Relaxed structures from a DFT study of C on Ge's site at the 90° Shockley partial in Ge (Fd-3m)

They can include metastable forms and reference structures, such as a clean host or a free molecule. Learned potentials proposed many of the starting structures, and made any amorphous part.

The defect in the dipole's cell (CGe575, charge +2), relaxed in r2SCAN:
576
Lattice="19.6782 -19.7375 0.0104 21.9969 19.7375 -0.0297 0 0 16.0607" pbc="T T T"
Ge 20.5 -16.856 0.011
Ge 22.785 -16.021 0.012
Ge 15.725 -13.578 0.008
Ge 22.69 -13.559 0.007
Ge 18.044 -12.747 0.01
Ge 24.973 -12.695 0.005
Ge 11.008 -10.302 0.015
Ge 18.014 -10.275 0.008
Ge 24.947 -10.25 0.001
Ge 20.337 -9.455 0.006
Ge 20.372 -6.988 0.008
Ge 27.265 -6.997 -0.006
Ge 15.731 -6.162 0.002
Ge 22.696 -6.167 0.003
Ge 29.57 -6.199 0.01
Ge 8.616 -6.148 0.008
Ge 15.837 -3.691 0.004
Ge 22.813 -3.701 0.008
Ge 3.823 -2.881 0.019
Ge 18.21 -2.879 0.002
Ge 25.146 -2.881 -0.004
Ge 18.526 -0.424 0.011
Ge 1.124 0.411 0.026
Ge 20.861 0.414 -0.011
Ge 35.515 2.782 -0.02
Ge 7.675 2.92 -0.005
Ge 21.157 2.87 0.001
Ge 14.361 3.02 0.016
Ge 30.62 3.582 0.041
Ge 23.503 3.697 -0.002
Ge 37.814 3.688 -0.013
Ge 16.661 3.77 0.004
Ge 30.65 6.084 0.015
Ge 16.72 6.211 0.006
Ge 23.615 6.162 -0.001
Ge 32.998 6.93 -0.013
Ge 19.029 7.004 -0.002
Ge 25.956 6.969 -0.001
Ge 25.987 9.441 -0.003
Ge 19.049 9.455 0.001
Ge 14.436 10.322 -0.012
Ge 21.354 10.276 -0.007
Ge 28.32 10.254 0.008
Ge 21.315 12.738 -0.011
Ge 28.293 12.735 -0.005
Ge 14.402 12.78 0.013
Ge 16.719 13.502 -0.01
Ge 23.621 13.559 -0.013
Ge 23.512 16.024 -0.016
Ge 3.49 -0.413 0.079
Ge 7.952 0.449 0.072
Ge 13.93 0.642 0.276
Ge 32.506 -0.733 0.601
Ge 11.607 0.65 1.304
Ge 34.795 -0.656 1.707
Ge 11.044 3.004 1.84
Ge 12.199 -6.087 1.943
Ge 12.236 -3.582 1.877
Ge 28.818 -0.46 1.947
Ge 24.347 0.402 1.935
Ge 8.717 7.066 1.938
Ge 17.035 -16.862 2.014
Ge 19.333 -16.022 2.019
Ge 19.227 -13.561 2.015
Ge 26.122 -13.526 1.998
Ge 14.5 -12.804 2.014
Ge 21.532 -12.736 2.012
Ge 14.499 -10.305 2.008
Ge 21.5 -10.273 2.009
Ge 28.376 -10.249 1.983
Ge 16.836 -9.468 2.017
Ge 30.69 -9.493 2.001
Ge 9.84 -9.443 2.024
Ge 23.805 -9.441 2.009
Ge 30.683 -7.076 2.003
Ge 16.874 -6.986 2.022
Ge 23.837 -6.985 2.01
Ge 9.845 -6.932 2.012
Ge 19.218 -6.171 2.017
Ge 26.149 -6.171 2.001
Ge 5.029 -3.692 2.033
Ge 19.333 -3.7 2.024
Ge 26.29 -3.718 1.983
Ge 35.222 -3.041 2.013
Ge 21.683 -2.877 2.011
Ge 28.623 -2.921 2.003
Ge 7.354 -2.831 2.042
Ge 14.682 -2.818 1.99
Ge 21.975 -0.419 1.991
Ge 17.494 0.424 2.041
Ge 39.353 0.409 1.975
Ge 4.262 2.886 2.013
Ge 17.72 2.884 2.016
Ge 24.663 2.858 1.994
Ge 34.177 3.51 1.983
Ge 27.057 3.638 1.986
Ge 20.043 3.701 2.01
Ge 6.51 3.766 1.98
Ge 13.275 3.902 1.995
Ge 34.16 6.037 1.984
Ge 27.133 6.122 1.996
Ge 20.15 6.162 2.007
Ge 13.298 6.31 2.008
Ge 29.493 6.916 2.037
Ge 22.47 6.988 2.005
Ge 15.6 7.066 2.001
Ge 29.51 9.421 2.015
Ge 15.593 9.506 2.001
Ge 22.504 9.454 2.005
Ge 17.903 10.278 2.006
Ge 24.825 10.274 2.002
Ge 17.865 12.721 2.008
Ge 24.796 12.744 1.999
Ge 20.15 13.554 1.996
Ge 27.118 13.574 2.002
Ge 20 16.007 1.964
Ge 22.296 16.84 1.976
Ge 22.004 19.308 1.993
Ge 32.973 -6.286 2.103
Ge 32.954 -3.871 2.064
Ge 15.181 -0.385 2.088
Ge 4.668 0.431 2.085
Ge 31.73 2.713 2.088
Ge 7.082 -0.358 2.195
Ge 31.129 0.285 2.364
Ge 11.742 -0.358 3.607
Ge 35.751 0.34 3.813
Ge 11.129 -2.768 3.91
Ge 38.165 -0.445 3.929
Ge 27.679 0.37 3.929
Ge 9.89 3.851 3.863
Ge 9.871 6.276 3.923
Ge 20.504 -16.854 4.027
Ge 22.788 -16.016 4.03
Ge 15.721 -13.59 4.016
Ge 22.684 -13.561 4.021
Ge 18.042 -12.756 4.02
Ge 24.975 -12.733 4.015
Ge 11.007 -10.316 4.024
Ge 18.018 -10.285 4.019
Ge 24.936 -10.285 4.014
Ge 20.34 -9.462 4.017
Ge 27.23 -9.47 3.998
Ge 13.333 -9.437 4.007
Ge 20.378 -6.995 4.018
Ge 27.235 -7.041 4.009
Ge 13.351 -6.93 3.985
Ge 29.546 -6.314 4.01
Ge 22.7 -6.168 4.015
Ge 8.683 -6.062 4.031
Ge 15.713 -6.134 4.026
Ge 29.582 -3.91 4.02
Ge 36.326 -3.783 4.049
Ge 15.795 -3.65 4.038
Ge 22.832 -3.708 4.005
Ge 8.666 -3.539 4.024
Ge 3.787 -2.893 4.024
Ge 18.191 -2.863 4.034
Ge 25.163 -2.891 3.992
Ge 3.469 -0.425 4.032
Ge 25.366 -0.43 3.979
Ge 1.141 0.417 4.005
Ge 20.881 0.412 4.035
Ge 28.172 2.801 4.029
Ge 35.481 2.812 3.972
Ge 14.294 2.911 3.981
Ge 21.171 2.87 4.016
Ge 7.621 3.016 4.013
Ge 16.603 3.724 4.012
Ge 23.519 3.692 4.003
Ge 37.804 3.676 3.984
Ge 16.693 6.184 4.011
Ge 23.627 6.163 4.008
Ge 33 6.908 4.004
Ge 19.009 6.981 4.011
Ge 25.972 6.972 4.002
Ge 12.16 7.071 4.015
Ge 19.036 9.435 4.01
Ge 12.15 9.49 4.021
Ge 26.005 9.455 4.005
Ge 14.464 10.247 4.041
Ge 21.34 10.267 4.009
Ge 28.344 10.286 4.015
Ge 21.304 12.73 4.005
Ge 28.339 12.786 4.006
Ge 16.72 13.513 4.027
Ge 23.609 13.549 4.003
Ge 23.481 16.01 3.988
Ge 18.891 16.84 3.995
Ge 31.812 -3.02 4.138
Ge 18.507 -0.405 4.09
Ge 14.036 0.447 4.065
Ge 30.621 3.537 4.128
Ge 30.651 6.052 4.068
Ge 14.446 12.667 4.078
Ge 8.046 0.626 4.299
Ge 31.252 -0.673 4.692
Ge 10.358 0.636 5.341
Ge 28.935 -0.65 5.74
Ge 34.895 -0.461 5.944
Ge 39.345 0.404 5.934
Ge 10.923 2.978 5.872
Ge 17.009 -16.868 6.028
Ge 19.315 -16.035 6.033
Ge 19.216 -13.57 6.032
Ge 26.119 -13.512 6.038
Ge 14.549 -12.75 6.025
Ge 21.523 -12.747 6.03
Ge 14.525 -10.27 6.012
Ge 21.488 -10.284 6.029
Ge 28.382 -10.26 6.002
Ge 9.84 -9.456 6.035
Ge 16.857 -9.452 6.024
Ge 23.793 -9.461 6.021
Ge 30.684 -9.464 6.038
Ge 16.891 -6.979 6.022
Ge 23.82 -7.009 6.025
Ge 30.678 -7.043 6.045
Ge 9.845 -6.947 6.033
Ge 19.234 -6.169 6.024
Ge 26.127 -6.207 6.017
Ge 12.192 -6.097 6.008
Ge 26.2 -3.769 6.021
Ge 5 -3.712 6.028
Ge 19.364 -3.703 6.025
Ge 12.221 -3.592 5.985
Ge 28.504 -3.026 6.006
Ge 21.721 -2.879 6.023
Ge 35.167 -2.929 6.03
Ge 7.309 -2.826 6.019
Ge 22.002 -0.422 6.035
Ge 24.337 0.412 6.014
Ge 4.265 2.897 6.027
Ge 17.702 2.889 6.029
Ge 24.646 2.868 6.021
Ge 13.233 3.742 5.999
Ge 20.038 3.695 6.018
Ge 27.019 3.673 6.018
Ge 34.31 3.651 6.02
Ge 6.52 3.787 6.042
Ge 27.118 6.145 6.02
Ge 34.227 6.129 6.011
Ge 13.266 6.189 6.008
Ge 20.144 6.16 6.021
Ge 29.477 6.935 6.049
Ge 8.731 7.044 5.958
Ge 15.573 6.992 6.03
Ge 22.469 6.98 6.015
Ge 15.592 9.432 6.047
Ge 22.498 9.448 6.017
Ge 29.504 9.432 6.027
Ge 17.897 10.24 6.021
Ge 24.822 10.261 6.013
Ge 17.87 12.684 6.018
Ge 24.789 12.733 6.01
Ge 20.15 13.55 6.014
Ge 27.108 13.557 6.011
Ge 20.049 16.011 6.009
Ge 22.333 16.845 6.007
Ge 22.031 19.316 5.978
Ge 32.977 -6.268 6.088
Ge 32.951 -3.849 6.142
Ge 14.634 -2.816 6.067
Ge 6.799 -0.386 6.129
Ge 4.495 0.426 6.067
Ge 17.321 0.437 6.096
Ge 31.988 2.78 6.133
Ge 14.896 -0.345 6.204
Ge 32.615 0.368 6.42
Ge 10.228 -0.392 7.621
Ge 10.851 -2.806 7.916
Ge 27.973 0.332 7.853
Ge 36.042 0.374 7.916
Ge 9.891 3.839 7.912
Ge 20.496 -16.858 8.044
Ge 22.783 -16.023 8.043
Ge 15.73 -13.57 8.04
Ge 22.689 -13.56 8.039
Ge 18.048 -12.742 8.041
Ge 24.971 -12.697 8.036
Ge 11.009 -10.307 8.045
Ge 18.018 -10.271 8.039
Ge 24.946 -10.25 8.033
Ge 13.343 -9.461 8.022
Ge 20.341 -9.452 8.037
Ge 27.249 -9.435 8.009
Ge 13.377 -6.971 7.999
Ge 20.377 -6.985 8.038
Ge 27.274 -6.993 8.027
Ge 15.731 -6.162 8.031
Ge 22.703 -6.165 8.034
Ge 8.614 -6.149 8.037
Ge 36.316 -3.803 8.01
Ge 8.525 -3.672 8.027
Ge 15.84 -3.69 8.031
Ge 22.837 -3.699 8.044
Ge 18.214 -2.878 8.028
Ge 25.18 -2.883 8.043
Ge 18.528 -0.421 8.039
Ge 25.545 -0.436 7.961
Ge 38.341 -0.44 7.98
Ge 20.865 0.414 8.019
Ge 28.218 2.801 7.988
Ge 35.519 2.81 8.031
Ge 7.672 2.916 8.025
Ge 21.158 2.87 8.03
Ge 14.36 3.022 8.048
Ge 23.506 3.695 8.026
Ge 37.822 3.699 8.023
Ge 16.659 3.777 8.039
Ge 30.657 6.064 8.049
Ge 16.716 6.22 8.048
Ge 23.616 6.161 8.027
Ge 9.864 6.262 7.967
Ge 33 6.921 8.019
Ge 12.164 7.037 8.011
Ge 19.028 7.004 8.031
Ge 25.958 6.966 8.028
Ge 25.986 9.439 8.026
Ge 12.157 9.459 8.018
Ge 19.046 9.454 8.036
Ge 21.351 10.279 8.027
Ge 28.32 10.251 8.034
Ge 21.313 12.741 8.025
Ge 28.292 12.732 8.023
Ge 16.721 13.5 8.014
Ge 23.62 13.559 8.021
Ge 23.499 16.023 8.027
Ge 18.887 16.828 8.016
Ge 29.582 -6.195 8.05
Ge 29.625 -3.75 8.062
Ge 3.814 -2.883 8.057
Ge 3.486 -0.416 8.113
Ge 1.12 0.408 8.06
Ge 7.949 0.446 8.102
Ge 30.632 3.553 8.08
Ge 14.457 10.259 8.055
Ge 14.43 12.69 8.087
Ge 31.932 -3.001 8.23
Ge 13.928 0.643 8.306
Ge 32.495 -0.658 8.705
Ge 11.606 0.649 9.336
Ge 34.801 -0.646 9.742
Ge 12.235 -3.582 9.905
Ge 11.044 3.003 9.873
Ge 19.228 -13.56 10.046
Ge 26.123 -13.525 10.029
Ge 14.5 -12.803 10.046
Ge 21.533 -12.735 10.044
Ge 14.499 -10.304 10.039
Ge 21.501 -10.272 10.042
Ge 28.378 -10.246 10.013
Ge 16.836 -9.468 10.047
Ge 30.692 -9.489 10.033
Ge 23.807 -9.44 10.043
Ge 30.688 -7.071 10.045
Ge 23.839 -6.983 10.042
Ge 9.845 -6.932 10.041
Ge 19.218 -6.171 10.045
Ge 26.152 -6.168 10.035
Ge 12.199 -6.088 9.972
Ge 19.333 -3.699 10.05
Ge 35.22 -3.035 10.041
Ge 21.684 -2.877 10.037
Ge 14.682 -2.818 10.017
Ge 28.835 -0.458 9.997
Ge 21.98 -0.419 10.021
Ge 24.355 0.401 9.966
Ge 39.355 0.41 10.019
Ge 4.263 2.887 10.044
Ge 17.721 2.884 10.047
Ge 24.665 2.857 10.023
Ge 34.173 3.51 10.036
Ge 27.058 3.638 10.018
Ge 20.043 3.701 10.04
Ge 6.511 3.767 10.01
Ge 13.274 3.902 10.029
Ge 34.158 6.037 10.023
Ge 27.133 6.122 10.026
Ge 20.15 6.162 10.039
Ge 13.299 6.309 10.045
Ge 22.47 6.988 10.034
Ge 8.718 7.068 9.969
Ge 29.51 9.421 10.041
Ge 22.504 9.454 10.035
Ge 17.902 10.279 10.043
Ge 24.826 10.273 10.031
Ge 17.863 12.723 10.038
Ge 24.796 12.744 10.031
Ge 20.149 13.554 10.035
Ge 27.118 13.573 10.032
Ge 22.294 16.839 10.037
Ge 22.005 19.308 10.033
Ge 17.036 -16.861 10.052
Ge 19.334 -16.022 10.053
Ge 9.841 -9.443 10.053
Ge 16.874 -6.985 10.051
Ge 32.979 -6.277 10.136
Ge 5.029 -3.692 10.064
Ge 26.294 -3.715 10.063
Ge 28.628 -2.918 10.113
Ge 7.354 -2.831 10.073
Ge 15.18 -0.385 10.116
Ge 4.668 0.432 10.116
Ge 17.494 0.424 10.069
Ge 29.494 6.916 10.063
Ge 15.601 7.065 10.058
Ge 15.594 9.505 10.082
Ge 19.998 16.007 10.05
Ge 7.082 -0.358 10.227
Ge 31.722 2.714 10.161
Ge 32.961 -3.861 10.287
Ge 31.133 0.284 10.484
Ge 11.743 -0.359 11.637
Ge 11.132 -2.768 11.94
Ge 35.731 0.312 11.87
Ge 9.892 3.858 11.895
Ge 15.718 -13.594 12.048
Ge 24.978 -12.729 12.047
Ge 18.015 -10.287 12.049
Ge 24.94 -10.283 12.047
Ge 20.337 -9.464 12.047
Ge 27.235 -9.466 12.029
Ge 13.334 -9.434 12.037
Ge 20.374 -6.997 12.048
Ge 27.233 -7.039 12.042
Ge 13.351 -6.928 12.015
Ge 29.542 -6.311 12.049
Ge 22.694 -6.169 12.045
Ge 22.809 -3.708 12.041
Ge 25.132 -2.887 12.037
Ge 25.366 -0.428 12.016
Ge 38.151 -0.443 11.969
Ge 1.147 0.42 12.039
Ge 27.685 0.371 11.971
Ge 35.477 2.794 12.02
Ge 14.295 2.909 12.012
Ge 21.17 2.87 12.045
Ge 7.624 3.02 12.044
Ge 16.605 3.716 12.048
Ge 23.519 3.693 12.031
Ge 37.798 3.67 12.019
Ge 23.628 6.164 12.037
Ge 9.875 6.284 11.955
Ge 32.998 6.918 12.037
Ge 19.01 6.981 12.044
Ge 25.972 6.974 12.03
Ge 12.163 7.081 12.049
Ge 19.038 9.436 12.044
Ge 26.006 9.456 12.034
Ge 21.343 10.265 12.042
Ge 28.345 10.288 12.041
Ge 21.305 12.726 12.04
Ge 28.341 12.787 12.034
Ge 23.61 13.549 12.036
Ge 23.492 16.01 12.031
Ge 20.508 -16.852 12.059
Ge 22.792 -16.013 12.061
Ge 22.687 -13.558 12.053
Ge 18.039 -12.758 12.051
Ge 11.007 -10.309 12.055
Ge 8.685 -6.061 12.06
Ge 15.713 -6.134 12.056
Ge 29.663 -3.915 12.117
Ge 36.229 -3.785 12.125
Ge 15.792 -3.651 12.065
Ge 8.67 -3.538 12.053
Ge 3.796 -2.89 12.061
Ge 18.187 -2.864 12.059
Ge 3.474 -0.422 12.066
Ge 18.506 -0.408 12.117
Ge 14.037 0.445 12.095
Ge 20.879 0.412 12.062
Ge 28.167 2.806 12.066
Ge 30.645 6.077 12.104
Ge 16.697 6.174 12.053
Ge 12.154 9.503 12.055
Ge 14.446 10.312 12.108
Ge 16.714 13.52 12.051
Ge 18.82 16.838 12.069
Ge 30.605 3.573 12.169
Ge 14.416 12.759 12.161
Ge 8.049 0.63 12.329
Ge 31.956 -3.127 12.502
Ge 31.273 -0.734 12.812
Ge 10.361 0.638 13.371
Ge 28.926 -0.673 13.783
Ge 10.924 2.981 13.902
Ge 14.524 -10.267 14.043
Ge 28.415 -10.216 14.032
Ge 26.114 -6.214 14.047
Ge 12.193 -6.095 14.039
Ge 12.222 -3.591 14.015
Ge 28.474 -3.045 14.036
Ge 7.318 -2.825 14.049
Ge 34.807 -0.532 13.968
Ge 24.326 0.418 14.042
Ge 39.346 0.405 13.963
Ge 13.234 3.743 14.029
Ge 20.039 3.693 14.048
Ge 27.012 3.681 14.049
Ge 34.228 6.14 14.041
Ge 13.267 6.19 14.038
Ge 22.472 6.978 14.045
Ge 8.749 7.076 13.988
Ge 22.504 9.445 14.047
Ge 24.826 10.26 14.043
Ge 17.861 12.692 14.047
Ge 24.792 12.731 14.04
Ge 20.145 13.548 14.044
Ge 27.111 13.557 14.041
Ge 20.039 16.009 14.038
Ge 22.326 16.848 14.037
Ge 22.031 19.318 14.008
Ge 17.013 -16.869 14.058
Ge 19.317 -16.034 14.063
Ge 19.216 -13.571 14.062
Ge 26.134 -13.493 14.068
Ge 14.55 -12.746 14.055
Ge 21.521 -12.748 14.061
Ge 21.485 -10.286 14.059
Ge 16.856 -9.451 14.054
Ge 23.79 -9.464 14.051
Ge 9.839 -9.449 14.065
Ge 30.726 -9.396 14.067
Ge 16.889 -6.979 14.053
Ge 23.81 -7.013 14.055
Ge 30.734 -6.952 14.074
Ge 9.845 -6.943 14.063
Ge 19.23 -6.169 14.054
Ge 32.973 -5.907 14.131
Ge 26.174 -3.778 14.05
Ge 5.012 -3.712 14.058
Ge 19.348 -3.704 14.055
Ge 34.838 -3.058 14.077
Ge 21.697 -2.877 14.053
Ge 14.636 -2.817 14.098
Ge 21.993 -0.421 14.064
Ge 4.503 0.433 14.098
Ge 17.322 0.43 14.126
Ge 4.274 2.906 14.058
Ge 17.706 2.878 14.059
Ge 24.641 2.873 14.052
Ge 34.308 3.665 14.05
Ge 6.529 3.802 14.072
Ge 20.147 6.159 14.051
Ge 27.115 6.152 14.05
Ge 15.571 7 14.06
Ge 29.469 6.955 14.081
Ge 15.589 9.445 14.077
Ge 29.501 9.445 14.058
Ge 17.896 10.248 14.051
C 32.955 -3.843 14.172
Ge 6.804 -0.384 14.159
Ge 14.897 -0.348 14.234
Ge 31.978 2.825 14.162
Ge 32.595 0.428 14.467
Ge 10.23 -0.391 15.651
Ge 32.062 -3.12 15.929
Ge 10.854 -2.805 15.947
Ge 27.953 0.333 15.874
Ge 36.017 0.33 15.912
Ge 9.893 3.845 15.941
Ge 27.251 -9.434 16.038
Ge 13.377 -6.97 16.031
Ge 29.685 -3.764 16.027
Ge 36.23 -3.811 16.004
Ge 25.528 -0.434 15.986
Ge 38.328 -0.441 15.998
Ge 28.212 2.804 16.014
Ge 9.867 6.269 15.996
Ge 12.166 7.046 16.037
Ge 12.158 9.47 16.044
Ge 18.823 16.827 16.004
Ge 13.343 -9.459 16.053
Ge 8.529 -3.671 16.058
